Relaxed surfaces of TiTe2 (P-3m1)

Miller indices refer to the conventional cell with roughly a = 3.8 Å, c = 6.5 Å. A slab's termination, or an adsorbate's site, needn't be the most stable one. Unless it was free, the lattice is the bulk crystal's, which may come from another functional.

A (0001) slab (4 Te and 2 Ti atoms), relaxed in r2SCAN:
6
Lattice="3.7483 0 0 -1.8741 3.2461 0 0 0 24.6319" pbc="T T F"
Te 1.874 1.082 7.109
Ti 0 0 8.839
Te 0 2.164 10.556
Te 1.874 1.082 14.076
Ti 0 0 15.793
Te 0 2.164 17.523

A (0001) slab with H added as an adsorbate (1 H, 12 Te and 6 Ti atoms), relaxed in r2SCAN with the first 12 atoms held:
19
Lattice="0 6.4922 0 -5.6224 3.2461 0 0 0 24.6319" pbc="T T F"
Te -1.874 1.082 5.859
Te -3.748 4.328 5.859
Te 0 4.328 5.859
Ti 0 0 7.589
Ti -1.874 3.246 7.589
Ti -3.748 6.492 7.589
Te -3.748 2.164 9.306
Te 0 2.164 9.306
Te -1.874 5.41 9.306
Te -1.874 1.082 12.826
Te -3.748 4.328 12.826
Te 0 4.328 12.826
Ti -5.61 3.246 14.518
Ti -3.761 6.492 14.518
Ti -1.874 3.253 14.552
H -1.874 2.458 16.226
Te -5.508 5.364 16.321
Te -1.874 5.424 16.28
Te -3.863 8.61 16.321
